Relaxed structures from a DFT study of an adlayer of atomic O on Co/Si-terminated CoSi2(110)

They can include metastable forms and reference structures, such as a clean host or a free molecule. Learned potentials proposed many of the starting structures, and made any amorphous part.

A slab (Co30OSi60), relaxed in rev-vdW-DF2 with the first 54 atoms held:
91
Lattice="11.3475 0 0 -3.7825 10.6985 0 0 0 22.5" pbc="T T F"
Co 0 0 6
Si 6.935 0.446 6
Si 9.456 1.337 6
Co 5.043 1.783 6
Si 0.63 2.229 6
Si 3.152 3.12 6
Co -1.261 3.566 6
Si 5.674 4.012 6
Si 8.195 4.904 6
Co 3.783 5.349 6
Si -0.63 5.795 6
Si 1.891 6.687 6
Co -2.522 7.132 6
Si 4.413 7.578 6
Si 6.935 8.47 6
Co 2.522 8.915 6
Si -1.891 9.361 6
Si 0.63 10.253 6
Si 1.261 0.446 7.891
Co 8.195 0.892 7.891
Si 3.783 1.337 7.891
Si 6.304 2.229 7.891
Co 1.891 2.675 7.891
Si 8.826 3.12 7.891
Si 0 4.012 7.891
Co 6.935 4.458 7.891
Si 2.522 4.904 7.891
Si 5.043 5.795 7.891
Co 0.63 6.241 7.891
Si 7.565 6.687 7.891
Si -1.261 7.578 7.891
Co 5.674 8.024 7.891
Si 1.261 8.47 7.891
Si 3.782 9.361 7.891
Co -0.63 9.807 7.891
Si 6.304 10.253 7.891
Co 0 0 9.783
Si 6.935 0.446 9.783
Si 9.456 1.337 9.783
Co 5.043 1.783 9.783
Si 0.63 2.229 9.783
Si 3.152 3.12 9.783
Co -1.261 3.566 9.783
Si 5.674 4.012 9.783
Si 8.195 4.904 9.783
Co 3.783 5.349 9.783
Si -0.63 5.795 9.783
Si 1.891 6.687 9.783
Co -2.522 7.132 9.783
Si 4.413 7.578 9.783
Si 6.935 8.47 9.783
Co 2.522 8.915 9.783
Si -1.891 9.361 9.783
Si 0.63 10.253 9.783
Co 8.198 0.888 11.631
Co 1.891 2.67 11.645
Co 6.934 4.458 11.636
Co 0.631 6.246 11.645
Co 5.671 8.027 11.631
Si 1.246 0.441 11.695
Si 3.784 1.344 11.681
Si 6.303 2.23 11.708
Si 8.828 3.121 11.712
Si -0.003 4.019 11.683
Si 2.524 4.896 11.683
Si 5.04 5.795 11.711
Si 7.565 6.685 11.709
Si -1.262 7.571 11.681
Si 1.276 8.474 11.695
Si 3.774 9.359 11.704
Co -0.63 9.807 11.651
Si 6.312 10.255 11.704
Si 6.941 0.463 13.537
Si 9.444 1.345 13.535
Co 5.009 1.764 13.544
Si 0.642 2.219 13.533
Co -1.218 3.573 13.547
Co 3.74 5.342 13.547
Si 1.879 6.696 13.533
Co -2.488 7.151 13.544
Si 4.425 7.57 13.534
Si 6.928 8.452 13.537
Si -1.907 9.37 13.523
Si 0.646 10.244 13.522
Co 11.343 0 13.575
Si 3.149 3.117 13.569
Si 5.684 4.016 13.564
Si 8.184 4.899 13.566
Si -0.627 5.799 13.569
Co 2.526 8.915 13.575
O 6.934 4.457 14.628

A slab (Co30OSi60), relaxed in rev-vdW-DF2 with the first 54 atoms held:
91
Lattice="11.3475 0 0 -3.7825 10.6985 0 0 0 22.5" pbc="T T F"
Co 0 0 6
Si 6.935 0.446 6
Si 9.456 1.337 6
Co 5.043 1.783 6
Si 0.63 2.229 6
Si 3.152 3.12 6
Co -1.261 3.566 6
Si 5.674 4.012 6
Si 8.195 4.904 6
Co 3.783 5.349 6
Si -0.63 5.795 6
Si 1.891 6.687 6
Co -2.522 7.132 6
Si 4.413 7.578 6
Si 6.935 8.47 6
Co 2.522 8.915 6
Si -1.891 9.361 6
Si 0.63 10.253 6
Si 1.261 0.446 7.891
Co 8.195 0.892 7.891
Si 3.783 1.337 7.891
Si 6.304 2.229 7.891
Co 1.891 2.675 7.891
Si 8.826 3.12 7.891
Si 0 4.012 7.891
Co 6.935 4.458 7.891
Si 2.522 4.904 7.891
Si 5.043 5.795 7.891
Co 0.63 6.241 7.891
Si 7.565 6.687 7.891
Si -1.261 7.578 7.891
Co 5.674 8.024 7.891
Si 1.261 8.47 7.891
Si 3.782 9.361 7.891
Co -0.63 9.807 7.891
Si 6.304 10.253 7.891
Co 0 0 9.783
Si 6.935 0.446 9.783
Si 9.456 1.337 9.783
Co 5.043 1.783 9.783
Si 0.63 2.229 9.783
Si 3.152 3.12 9.783
Co -1.261 3.566 9.783
Si 5.674 4.012 9.783
Si 8.195 4.904 9.783
Co 3.783 5.349 9.783
Si -0.63 5.795 9.783
Si 1.891 6.687 9.783
Co -2.522 7.132 9.783
Si 4.413 7.578 9.783
Si 6.935 8.47 9.783
Co 2.522 8.915 9.783
Si -1.891 9.361 9.783
Si 0.63 10.253 9.783
Co 8.151 0.86 11.601
Co 1.935 2.7 11.597
Si 8.862 3.044 11.644
Si 0.007 3.928 11.643
Co 5.651 8.053 11.639
Co -0.627 9.837 11.646
Si 1.256 0.504 11.655
Si 3.824 1.359 11.717
Si 6.305 2.263 11.715
Co 7.053 4.503 11.738
Si 2.542 4.942 11.731
Si 5.087 5.782 11.704
Co 0.516 6.189 11.742
Si 7.556 6.747 11.67
Si -1.289 7.622 11.671
Si 1.23 8.418 11.705
Si 3.713 9.331 11.729
Si 6.279 10.297 11.655
Co -0.092 0.27 13.538
Co 10.26 3.023 13.511
Si 3.193 3.131 13.547
Co 8.731 7.398 13.514
Si 4.427 7.586 13.514
Si 6.916 8.698 13.495
Si -2.025 9.548 13.491
Si 0.608 10.24 13.542
Si 6.899 0.375 13.566
Co 5.073 1.791 13.571
Si 5.81 4.028 13.642
Co 3.857 5.356 13.586
Si 1.82 6.57 13.637
Co 2.454 8.822 13.591
Si 9.147 1.077 13.715
Si 1.013 2.244 13.707
Si 8.363 4.328 13.738
Si -0.378 5.225 13.736
O -2.006 5.732 14.269

A slab (Co30O3Si60), relaxed in rev-vdW-DF2 with the first 54 atoms held:
93
Lattice="11.3475 0 0 -3.7825 10.6985 0 0 0 22.5" pbc="T T F"
Co 0 0 6
Si 6.935 0.446 6
Si 9.456 1.337 6
Co 5.043 1.783 6
Si 0.63 2.229 6
Si 3.152 3.12 6
Co -1.261 3.566 6
Si 5.674 4.012 6
Si 8.195 4.904 6
Co 3.783 5.349 6
Si -0.63 5.795 6
Si 1.891 6.687 6
Co -2.522 7.132 6
Si 4.413 7.578 6
Si 6.935 8.47 6
Co 2.522 8.915 6
Si -1.891 9.361 6
Si 0.63 10.253 6
Si 1.261 0.446 7.891
Co 8.195 0.892 7.891
Si 3.783 1.337 7.891
Si 6.304 2.229 7.891
Co 1.891 2.675 7.891
Si 8.826 3.12 7.891
Si 0 4.012 7.891
Co 6.935 4.458 7.891
Si 2.522 4.904 7.891
Si 5.043 5.795 7.891
Co 0.63 6.241 7.891
Si 7.565 6.687 7.891
Si -1.261 7.578 7.891
Co 5.674 8.024 7.891
Si 1.261 8.47 7.891
Si 3.782 9.361 7.891
Co -0.63 9.807 7.891
Si 6.304 10.253 7.891
Co 0 0 9.783
Si 6.935 0.446 9.783
Si 9.456 1.337 9.783
Co 5.043 1.783 9.783
Si 0.63 2.229 9.783
Si 3.152 3.12 9.783
Co -1.261 3.566 9.783
Si 5.674 4.012 9.783
Si 8.195 4.904 9.783
Co 3.783 5.349 9.783
Si -0.63 5.795 9.783
Si 1.891 6.687 9.783
Co -2.522 7.132 9.783
Si 4.413 7.578 9.783
Si 6.935 8.47 9.783
Co 2.522 8.915 9.783
Si -1.891 9.361 9.783
Si 0.63 10.253 9.783
Co 8.191 0.881 11.642
Co 1.892 2.674 11.642
Co 6.937 4.457 11.631
Co 0.626 6.248 11.621
Co 5.673 8.02 11.628
Co -0.623 9.81 11.629
Si 1.267 0.445 11.695
Si 3.781 1.345 11.701
Si 6.307 2.241 11.7
Si 8.82 3.111 11.701
Si 0.001 4.02 11.701
Si 2.502 4.897 11.68
Si 5.051 5.795 11.716
Si 7.572 6.686 11.73
Si -1.252 7.587 11.668
Si 1.271 8.465 11.695
Si 3.779 9.345 11.721
Si 6.298 10.243 11.695
Si 6.907 0.417 13.516
Si 9.488 1.347 13.537
Co 5.049 1.786 13.533
Co 10.081 3.575 13.525
Co 3.729 5.336 13.502
Co -2.423 7.164 13.529
Si 0.62 10.262 13.539
Co 7.565 10.682 13.52
Si 0.636 2.224 13.575
Si 3.133 3.107 13.618
Si 5.678 4.03 13.588
Si 8.184 4.927 13.565
Si -0.582 5.781 13.584
Si 1.849 6.667 13.581
Si 4.424 7.57 13.569
Si 6.935 8.441 13.565
Co 2.482 8.889 13.563
Si -1.874 9.39 13.566
O 6.921 4.531 14.629
O 5.696 7.97 14.624
O 1.873 2.642 14.653

A slab (Co30O3Si60), relaxed in rev-vdW-DF2 with the first 54 atoms held:
93
Lattice="11.3475 0 0 -3.7825 10.6985 0 0 0 22.5" pbc="T T F"
Co 0 0 6
Si 6.935 0.446 6
Si 9.456 1.337 6
Co 5.043 1.783 6
Si 0.63 2.229 6
Si 3.152 3.12 6
Co -1.261 3.566 6
Si 5.674 4.012 6
Si 8.195 4.904 6
Co 3.783 5.349 6
Si -0.63 5.795 6
Si 1.891 6.687 6
Co -2.522 7.132 6
Si 4.413 7.578 6
Si 6.935 8.47 6
Co 2.522 8.915 6
Si -1.891 9.361 6
Si 0.63 10.253 6
Si 1.261 0.446 7.891
Co 8.195 0.892 7.891
Si 3.783 1.337 7.891
Si 6.304 2.229 7.891
Co 1.891 2.675 7.891
Si 8.826 3.12 7.891
Si 0 4.012 7.891
Co 6.935 4.458 7.891
Si 2.522 4.904 7.891
Si 5.043 5.795 7.891
Co 0.63 6.241 7.891
Si 7.565 6.687 7.891
Si -1.261 7.578 7.891
Co 5.674 8.024 7.891
Si 1.261 8.47 7.891
Si 3.782 9.361 7.891
Co -0.63 9.807 7.891
Si 6.304 10.253 7.891
Co 0 0 9.783
Si 6.935 0.446 9.783
Si 9.456 1.337 9.783
Co 5.043 1.783 9.783
Si 0.63 2.229 9.783
Si 3.152 3.12 9.783
Co -1.261 3.566 9.783
Si 5.674 4.012 9.783
Si 8.195 4.904 9.783
Co 3.783 5.349 9.783
Si -0.63 5.795 9.783
Si 1.891 6.687 9.783
Co -2.522 7.132 9.783
Si 4.413 7.578 9.783
Si 6.935 8.47 9.783
Co 2.522 8.915 9.783
Si -1.891 9.361 9.783
Si 0.63 10.253 9.783
Co 8.195 0.891 11.62
Co 6.935 4.457 11.62
Co 5.674 8.023 11.62
Si 1.261 0.447 11.671
Si 3.782 1.336 11.671
Si 6.307 2.233 11.732
Co 1.891 2.674 11.656
Si 8.823 3.115 11.732
Si 0 4.013 11.671
Si 2.521 4.902 11.671
Si 5.046 5.8 11.732
Co 0.63 6.241 11.656
Si 7.562 6.682 11.731
Si -1.261 7.58 11.671
Si 1.261 8.469 11.67
Si 3.786 9.366 11.732
Co -0.63 9.807 11.655
Si 6.301 10.248 11.732
Co 0.071 0.024 13.534
Co 4.97 1.761 13.535
Co -1.189 3.59 13.535
Co 3.71 5.326 13.535
Co -2.45 7.156 13.534
Co 2.449 8.893 13.534
Si 6.94 0.449 13.553
Si 9.449 1.335 13.554
Si 0.633 2.224 13.566
Si 3.146 3.126 13.567
Si 5.681 4.014 13.553
Si 8.187 4.903 13.553
Si -0.628 5.79 13.565
Si 1.889 6.691 13.566
Si 4.419 7.579 13.552
Si 6.928 8.467 13.553
Si -1.887 9.357 13.567
Si 0.626 10.258 13.568
O 8.194 0.893 14.613
O 6.933 4.46 14.613
O 5.673 8.024 14.612

A slab (Co30O3Si60), relaxed in rev-vdW-DF2 with the first 54 atoms held:
93
Lattice="11.3475 0 0 -3.7825 10.6985 0 0 0 22.5" pbc="T T F"
Co 0 0 6
Si 6.935 0.446 6
Si 9.456 1.337 6
Co 5.043 1.783 6
Si 0.63 2.229 6
Si 3.152 3.12 6
Co -1.261 3.566 6
Si 5.674 4.012 6
Si 8.195 4.904 6
Co 3.783 5.349 6
Si -0.63 5.795 6
Si 1.891 6.687 6
Co -2.522 7.132 6
Si 4.413 7.578 6
Si 6.935 8.47 6
Co 2.522 8.915 6
Si -1.891 9.361 6
Si 0.63 10.253 6
Si 1.261 0.446 7.891
Co 8.195 0.892 7.891
Si 3.783 1.337 7.891
Si 6.304 2.229 7.891
Co 1.891 2.675 7.891
Si 8.826 3.12 7.891
Si 0 4.012 7.891
Co 6.935 4.458 7.891
Si 2.522 4.904 7.891
Si 5.043 5.795 7.891
Co 0.63 6.241 7.891
Si 7.565 6.687 7.891
Si -1.261 7.578 7.891
Co 5.674 8.024 7.891
Si 1.261 8.47 7.891
Si 3.782 9.361 7.891
Co -0.63 9.807 7.891
Si 6.304 10.253 7.891
Co 0 0 9.783
Si 6.935 0.446 9.783
Si 9.456 1.337 9.783
Co 5.043 1.783 9.783
Si 0.63 2.229 9.783
Si 3.152 3.12 9.783
Co -1.261 3.566 9.783
Si 5.674 4.012 9.783
Si 8.195 4.904 9.783
Co 3.783 5.349 9.783
Si -0.63 5.795 9.783
Si 1.891 6.687 9.783
Co -2.522 7.132 9.783
Si 4.413 7.578 9.783
Si 6.935 8.47 9.783
Co 2.522 8.915 9.783
Si -1.891 9.361 9.783
Si 0.63 10.253 9.783
Co 8.197 0.884 11.625
Co 1.89 2.666 11.629
Co 0.632 6.249 11.629
Co 5.672 8.031 11.625
Si 1.251 0.448 11.716
Si 3.776 1.345 11.7
Si 6.304 2.235 11.698
Si 8.81 3.111 11.68
Si 0.009 4.025 11.713
Co 6.935 4.458 11.651
Si 2.512 4.89 11.713
Si 5.059 5.804 11.68
Si 7.565 6.681 11.698
Si -1.254 7.571 11.7
Si 1.271 8.467 11.716
Si 3.782 9.354 11.688
Co -0.631 9.807 11.65
Si 6.305 10.26 11.688
Si 6.946 0.464 13.538
Co 5.043 1.781 13.53
Co 10.043 3.548 13.497
Co 3.826 5.368 13.497
Co -2.521 7.134 13.53
Si 6.923 8.451 13.539
Si -1.943 9.36 13.505
Si 0.682 10.254 13.505
Si 9.43 1.335 13.57
Si 0.632 2.23 13.562
Si 3.14 3.128 13.588
Si 5.688 4.008 13.617
Si 8.181 4.908 13.617
Si -0.619 5.787 13.588
Si 1.889 6.686 13.562
Si 4.439 7.58 13.57
Co 2.572 8.929 13.555
Co 7.515 10.685 13.555
O 1.867 2.701 14.627
O 0.654 6.215 14.627
O 6.934 4.458 14.67

A slab (Co30O6Si60), relaxed in rev-vdW-DF2 with the first 54 atoms held:
96
Lattice="11.3475 0 0 -3.7825 10.6985 0 0 0 22.5" pbc="T T F"
Co 0 0 6
Si 6.935 0.446 6
Si 9.456 1.337 6
Co 5.043 1.783 6
Si 0.63 2.229 6
Si 3.152 3.12 6
Co -1.261 3.566 6
Si 5.674 4.012 6
Si 8.195 4.904 6
Co 3.783 5.349 6
Si -0.63 5.795 6
Si 1.891 6.687 6
Co -2.522 7.132 6
Si 4.413 7.578 6
Si 6.935 8.47 6
Co 2.522 8.915 6
Si -1.891 9.361 6
Si 0.63 10.253 6
Si 1.261 0.446 7.891
Co 8.195 0.892 7.891
Si 3.783 1.337 7.891
Si 6.304 2.229 7.891
Co 1.891 2.675 7.891
Si 8.826 3.12 7.891
Si 0 4.012 7.891
Co 6.935 4.458 7.891
Si 2.522 4.904 7.891
Si 5.043 5.795 7.891
Co 0.63 6.241 7.891
Si 7.565 6.687 7.891
Si -1.261 7.578 7.891
Co 5.674 8.024 7.891
Si 1.261 8.47 7.891
Si 3.782 9.361 7.891
Co -0.63 9.807 7.891
Si 6.304 10.253 7.891
Co 0 0 9.783
Si 6.935 0.446 9.783
Si 9.456 1.337 9.783
Co 5.043 1.783 9.783
Si 0.63 2.229 9.783
Si 3.152 3.12 9.783
Co -1.261 3.566 9.783
Si 5.674 4.012 9.783
Si 8.195 4.904 9.783
Co 3.783 5.349 9.783
Si -0.63 5.795 9.783
Si 1.891 6.687 9.783
Co -2.522 7.132 9.783
Si 4.413 7.578 9.783
Si 6.935 8.47 9.783
Co 2.522 8.915 9.783
Si -1.891 9.361 9.783
Si 0.63 10.253 9.783
Si 8.762 3.102 11.553
Si 0.023 3.901 11.634
Co 5.692 8.071 11.601
Co -0.624 9.801 11.621
Si 6.28 10.285 11.646
Si 1.287 0.485 11.666
Si 3.773 1.298 11.675
Si 6.301 2.269 11.665
Co 1.963 2.7 11.651
Co 6.967 4.491 11.7
Si 2.478 4.949 11.701
Si 5.093 5.846 11.665
Si 7.553 6.729 11.685
Si -1.313 7.608 11.727
Si 1.19 8.369 11.666
Si 3.777 9.339 11.692
Co 8.174 0.905 11.778
Co 0.453 6.14 11.758
Co 5.047 1.744 13.419
Co 10.09 2.885 13.365
Co 11.207 0.25 13.508
Si 3.256 3.3 13.548
Co 3.771 5.617 13.486
Co 2.55 8.544 13.482
Si -2.013 9.543 13.523
Si 6.758 0.146 13.585
Si 0.902 2.237 13.643
Si 5.606 4.114 13.572
Co 8.686 7.359 13.561
Si 6.9 8.714 13.575
Si 0.638 10.034 13.581
Si 8.237 4.235 13.732
Si -0.599 5.092 13.715
Si 1.617 6.466 13.703
Si 4.691 7.682 13.674
Si 9.136 0.976 13.959
O 9.183 5.601 14.257
O -0.707 9.78 14.6
O 2.092 2.811 14.688
O 6.879 4.148 14.718
O 0.53 5.712 14.775
O 7.831 0.462 14.869

A slab (Co30O6Si60), relaxed in rev-vdW-DF2 with the first 54 atoms held:
96
Lattice="11.3475 0 0 -3.7825 10.6985 0 0 0 22.5" pbc="T T F"
Co 0 0 6
Si 6.935 0.446 6
Si 9.456 1.337 6
Co 5.043 1.783 6
Si 0.63 2.229 6
Si 3.152 3.12 6
Co -1.261 3.566 6
Si 5.674 4.012 6
Si 8.195 4.904 6
Co 3.783 5.349 6
Si -0.63 5.795 6
Si 1.891 6.687 6
Co -2.522 7.132 6
Si 4.413 7.578 6
Si 6.935 8.47 6
Co 2.522 8.915 6
Si -1.891 9.361 6
Si 0.63 10.253 6
Si 1.261 0.446 7.891
Co 8.195 0.892 7.891
Si 3.783 1.337 7.891
Si 6.304 2.229 7.891
Co 1.891 2.675 7.891
Si 8.826 3.12 7.891
Si 0 4.012 7.891
Co 6.935 4.458 7.891
Si 2.522 4.904 7.891
Si 5.043 5.795 7.891
Co 0.63 6.241 7.891
Si 7.565 6.687 7.891
Si -1.261 7.578 7.891
Co 5.674 8.024 7.891
Si 1.261 8.47 7.891
Si 3.782 9.361 7.891
Co -0.63 9.807 7.891
Si 6.304 10.253 7.891
Co 0 0 9.783
Si 6.935 0.446 9.783
Si 9.456 1.337 9.783
Co 5.043 1.783 9.783
Si 0.63 2.229 9.783
Si 3.152 3.12 9.783
Co -1.261 3.566 9.783
Si 5.674 4.012 9.783
Si 8.195 4.904 9.783
Co 3.783 5.349 9.783
Si -0.63 5.795 9.783
Si 1.891 6.687 9.783
Co -2.522 7.132 9.783
Si 4.413 7.578 9.783
Si 6.935 8.47 9.783
Co 2.522 8.915 9.783
Si -1.891 9.361 9.783
Si 0.63 10.253 9.783
Si 1.289 0.479 11.644
Si 8.757 3.095 11.55
Si 0.024 3.923 11.626
Co 5.694 8.066 11.621
Si 1.192 8.392 11.642
Co -0.622 9.812 11.645
Co 8.186 0.895 11.741
Si 3.774 1.314 11.653
Si 6.293 2.258 11.692
Co 1.952 2.701 11.657
Co 6.971 4.489 11.7
Si 2.472 4.943 11.685
Si 5.102 5.834 11.665
Si 7.56 6.725 11.714
Si -1.3 7.611 11.68
Si 3.776 9.327 11.703
Si 6.28 10.287 11.656
Co 0.477 6.159 11.763
Co 4.994 1.72 13.443
Co 10.102 2.897 13.353
Si 6.767 0.201 13.515
Co -0.089 0.274 13.494
Co 3.742 5.581 13.467
Co -2.539 7.389 13.537
Co 2.476 8.556 13.488
Si 6.984 8.704 13.5
Si 3.244 3.299 13.566
Si 5.602 4.075 13.568
Si 4.617 7.664 13.626
Si -2.007 9.573 13.551
Si 0.66 10.07 13.6
Si 0.907 2.267 13.659
Si 8.238 4.259 13.715
Si -0.595 5.086 13.728
Si 1.615 6.457 13.736
Si 9.164 0.966 13.914
O 9.192 5.609 14.265
O 2.072 2.856 14.716
O 6.885 4.148 14.701
O 5.844 8.2 14.654
O 7.849 0.445 14.807
O 0.528 5.699 14.799

A slab (Co30O9Si60), relaxed in rev-vdW-DF2 with the first 54 atoms held:
99
Lattice="11.3475 0 0 -3.7825 10.6985 0 0 0 22.5" pbc="T T F"
Co 0 0 6
Si 6.935 0.446 6
Si 9.456 1.337 6
Co 5.043 1.783 6
Si 0.63 2.229 6
Si 3.152 3.12 6
Co -1.261 3.566 6
Si 5.674 4.012 6
Si 8.195 4.904 6
Co 3.783 5.349 6
Si -0.63 5.795 6
Si 1.891 6.687 6
Co -2.522 7.132 6
Si 4.413 7.578 6
Si 6.935 8.47 6
Co 2.522 8.915 6
Si -1.891 9.361 6
Si 0.63 10.253 6
Si 1.261 0.446 7.891
Co 8.195 0.892 7.891
Si 3.783 1.337 7.891
Si 6.304 2.229 7.891
Co 1.891 2.675 7.891
Si 8.826 3.12 7.891
Si 0 4.012 7.891
Co 6.935 4.458 7.891
Si 2.522 4.904 7.891
Si 5.043 5.795 7.891
Co 0.63 6.241 7.891
Si 7.565 6.687 7.891
Si -1.261 7.578 7.891
Co 5.674 8.024 7.891
Si 1.261 8.47 7.891
Si 3.782 9.361 7.891
Co -0.63 9.807 7.891
Si 6.304 10.253 7.891
Co 0 0 9.783
Si 6.935 0.446 9.783
Si 9.456 1.337 9.783
Co 5.043 1.783 9.783
Si 0.63 2.229 9.783
Si 3.152 3.12 9.783
Co -1.261 3.566 9.783
Si 5.674 4.012 9.783
Si 8.195 4.904 9.783
Co 3.783 5.349 9.783
Si -0.63 5.795 9.783
Si 1.891 6.687 9.783
Co -2.522 7.132 9.783
Si 4.413 7.578 9.783
Si 6.935 8.47 9.783
Co 2.522 8.915 9.783
Si -1.891 9.361 9.783
Si 0.63 10.253 9.783
Si 6.248 10.208 11.536
Si 1.214 0.536 11.637
Si 3.706 1.282 11.551
Si 8.677 3.108 11.562
Si 2.476 4.919 11.574
Si 1.148 8.508 11.559
Si 6.295 2.109 11.694
Co 1.965 2.733 11.686
Si 0.014 3.998 11.66
Co 6.77 4.407 11.698
Si 4.988 5.845 11.714
Si 7.547 6.57 11.662
Co 5.769 8.011 11.68
Si 3.812 9.316 11.663
Co 8.238 0.867 11.759
Si -1.291 7.503 11.756
Co -0.753 9.8 11.831
Co 0.665 6.265 11.862
Co 10.9 0.499 13.336
Co 4.903 1.444 13.386
Co 9.97 3.131 13.385
Co 2.52 8.6 13.354
Si -0.864 5.371 13.55
Co 3.076 5.956 13.45
Co 8.725 6.76 13.538
Si 4.485 7.633 13.534
Si 6.719 0.117 13.56
Si 0.721 2.385 13.579
Si 5.629 3.706 13.593
Si 8.152 4.532 13.607
Si 3.191 2.876 13.723
Si 6.614 9.015 13.699
Si -2.336 9.967 13.743
Si 8.957 1.259 14.017
Si 0.206 10.037 13.966
Si 1.106 6.901 14.099
O 4.073 4.312 14.151
O 8.192 8.496 14.17
O 0.839 8.544 14.563
O 6.849 4.144 14.658
O 5.514 8.276 14.717
O 1.88 2.745 14.751
O 7.686 0.628 14.874
O -0.036 5.983 14.905
O -1.194 10.213 14.914

A slab (Co30O9Si60), relaxed in rev-vdW-DF2 with the first 54 atoms held:
99
Lattice="11.3475 0 0 -3.7825 10.6985 0 0 0 22.5" pbc="T T F"
Co 0 0 6
Si 6.935 0.446 6
Si 9.456 1.337 6
Co 5.043 1.783 6
Si 0.63 2.229 6
Si 3.152 3.12 6
Co -1.261 3.566 6
Si 5.674 4.012 6
Si 8.195 4.904 6
Co 3.783 5.349 6
Si -0.63 5.795 6
Si 1.891 6.687 6
Co -2.522 7.132 6
Si 4.413 7.578 6
Si 6.935 8.47 6
Co 2.522 8.915 6
Si -1.891 9.361 6
Si 0.63 10.253 6
Si 1.261 0.446 7.891
Co 8.195 0.892 7.891
Si 3.783 1.337 7.891
Si 6.304 2.229 7.891
Co 1.891 2.675 7.891
Si 8.826 3.12 7.891
Si 0 4.012 7.891
Co 6.935 4.458 7.891
Si 2.522 4.904 7.891
Si 5.043 5.795 7.891
Co 0.63 6.241 7.891
Si 7.565 6.687 7.891
Si -1.261 7.578 7.891
Co 5.674 8.024 7.891
Si 1.261 8.47 7.891
Si 3.782 9.361 7.891
Co -0.63 9.807 7.891
Si 6.304 10.253 7.891
Co 0 0 9.783
Si 6.935 0.446 9.783
Si 9.456 1.337 9.783
Co 5.043 1.783 9.783
Si 0.63 2.229 9.783
Si 3.152 3.12 9.783
Co -1.261 3.566 9.783
Si 5.674 4.012 9.783
Si 8.195 4.904 9.783
Co 3.783 5.349 9.783
Si -0.63 5.795 9.783
Si 1.891 6.687 9.783
Co -2.522 7.132 9.783
Si 4.413 7.578 9.783
Si 6.935 8.47 9.783
Co 2.522 8.915 9.783
Si -1.891 9.361 9.783
Si 0.63 10.253 9.783
Si 1.182 8.411 11.547
Si 3.775 1.304 11.622
Si 6.31 2.276 11.572
Si 8.746 3.083 11.554
Si 2.469 4.89 11.556
Co 5.679 8.074 11.608
Si 6.222 10.288 11.641
Si 1.294 0.474 11.665
Co 1.962 2.709 11.687
Si -0.008 3.931 11.664
Co 6.923 4.51 11.745
Si 5.048 5.838 11.676
Si 7.539 6.73 11.692
Si -1.283 7.579 11.692
Si 3.724 9.306 11.693
Co -0.596 9.814 11.701
Co 8.068 0.858 11.915
Co 0.605 6.172 12.02
Co 5.183 1.603 13.325
Co 10.042 2.778 13.386
Co 3.262 5.829 13.372
Co 2.366 8.239 13.422
Co 11.193 0.187 13.462
Co 8.754 7.273 13.498
Si 4.537 7.607 13.529
Si 6.927 8.633 13.526
Si -2.075 9.482 13.503
Si 0.856 2.172 13.618
Si 3.322 2.85 13.62
Si 5.72 3.777 13.554
Si 8.222 4.15 13.735
Si 0.517 9.548 13.81
Si -0.652 4.92 13.887
Si 3.011 10.322 13.939
Si 9.125 0.842 14.016
O 4.172 4.267 14.174
Si 1.318 6.492 14.212
O 9.112 5.524 14.274
O 5.24 0.121 14.562
O 5.751 8.037 14.613
O 2.092 2.544 14.714
O 6.9 3.902 14.746
O -0.885 9.454 14.731
O 7.962 0.146 15.008
O 0.288 5.547 15.136

A slab (Co30O9Si60), relaxed in rev-vdW-DF2 with the first 54 atoms held:
99
Lattice="11.3475 0 0 -3.7825 10.6985 0 0 0 22.5" pbc="T T F"
Co 0 0 6
Si 6.935 0.446 6
Si 9.456 1.337 6
Co 5.043 1.783 6
Si 0.63 2.229 6
Si 3.152 3.12 6
Co -1.261 3.566 6
Si 5.674 4.012 6
Si 8.195 4.904 6
Co 3.783 5.349 6
Si -0.63 5.795 6
Si 1.891 6.687 6
Co -2.522 7.132 6
Si 4.413 7.578 6
Si 6.935 8.47 6
Co 2.522 8.915 6
Si -1.891 9.361 6
Si 0.63 10.253 6
Si 1.261 0.446 7.891
Co 8.195 0.892 7.891
Si 3.783 1.337 7.891
Si 6.304 2.229 7.891
Co 1.891 2.675 7.891
Si 8.826 3.12 7.891
Si 0 4.012 7.891
Co 6.935 4.458 7.891
Si 2.522 4.904 7.891
Si 5.043 5.795 7.891
Co 0.63 6.241 7.891
Si 7.565 6.687 7.891
Si -1.261 7.578 7.891
Co 5.674 8.024 7.891
Si 1.261 8.47 7.891
Si 3.782 9.361 7.891
Co -0.63 9.807 7.891
Si 6.304 10.253 7.891
Co 0 0 9.783
Si 6.935 0.446 9.783
Si 9.456 1.337 9.783
Co 5.043 1.783 9.783
Si 0.63 2.229 9.783
Si 3.152 3.12 9.783
Co -1.261 3.566 9.783
Si 5.674 4.012 9.783
Si 8.195 4.904 9.783
Co 3.783 5.349 9.783
Si -0.63 5.795 9.783
Si 1.891 6.687 9.783
Co -2.522 7.132 9.783
Si 4.413 7.578 9.783
Si 6.935 8.47 9.783
Co 2.522 8.915 9.783
Si -1.891 9.361 9.783
Si 0.63 10.253 9.783
Si 5.125 5.85 11.507
Si -1.196 7.648 11.541
Si 3.902 9.387 11.519
Si 3.721 1.333 11.57
Si 6.299 2.193 11.643
Si 0.017 3.999 11.628
Si 7.606 6.644 11.649
Si 1.309 0.492 11.69
Co 8.15 0.891 11.702
Co 1.916 2.756 11.652
Si 8.777 3.117 11.664
Co 6.85 4.435 11.697
Si 2.504 4.955 11.674
Si 1.384 8.415 11.688
Si 6.333 10.296 11.704
Co 0.531 6.223 11.794
Co -0.483 9.807 11.859
Co 5.753 8.018 12.019
Co 4.987 1.506 13.348
Co -2.076 6.545 13.335
Co 4.074 6.043 13.378
Co 3.127 8.517 13.39
Co 0.018 0.143 13.505
Si 9.539 1.51 13.504
Co -1.253 3.756 13.469
Si 1.982 6.636 13.521
Si 0.593 2.36 13.577
Si 3.192 2.873 13.568
Si 5.692 3.633 13.637
Si 8.038 4.678 13.63
Si -1.329 8.726 13.767
Si 3.613 10.693 13.821
Si 7.54 7.878 13.89
Si 1.195 9.646 13.887
Si -0.208 5.606 14.027
O 4.147 4.234 14.149
Si 5.017 7.872 14.234
O -2.87 9.296 14.311
O 5.842 0.284 14.61
O 1.932 2.593 14.635
O 8.555 0.809 14.719
O 6.857 4.156 14.725
O -0.086 9.121 14.836
O 1.141 6.076 14.88
O 6.418 7.824 15.148
